Relaxed structures: AuIn2 with Zn on 3 of 7 Au sites and Sn on 4 of 14 In sites

The cell and atoms relaxed within their starting symmetry. The learned potential PET-MAD chose the sites of any additives.

The crystal (Au4In10Sn4Zn3), relaxed in r2SCAN:
21
Lattice="8.0745 0.0075 0.0141 -1.3383 7.9662 0.0154 -1.3337 -1.5774 7.806" pbc="T T T"
In 1.318 7.003 0.308
In 6.721 5.233 0.849
Zn 1.344 4.316 1.159
In 4.056 3.465 1.443
Sn 1.335 1.602 1.9
Au 4.031 0.671 2.232
In 6.744 -0.239 2.576
In 2.735 5.9 3.077
Zn 5.416 5.025 3.375
Sn 0 4.14 3.655
In 5.41 2.286 4.175
Zn 0.044 1.419 4.437
Sn 2.677 0.482 4.749
In -1.371 6.635 5.313
Au 1.354 5.714 5.617
In 4.067 4.773 5.838
In 1.361 2.981 6.478
Au 4.061 2.05 6.706
In -1.291 1.198 6.933
Sn 4.043 -0.684 7.552
Au 5.372 6.388 7.818
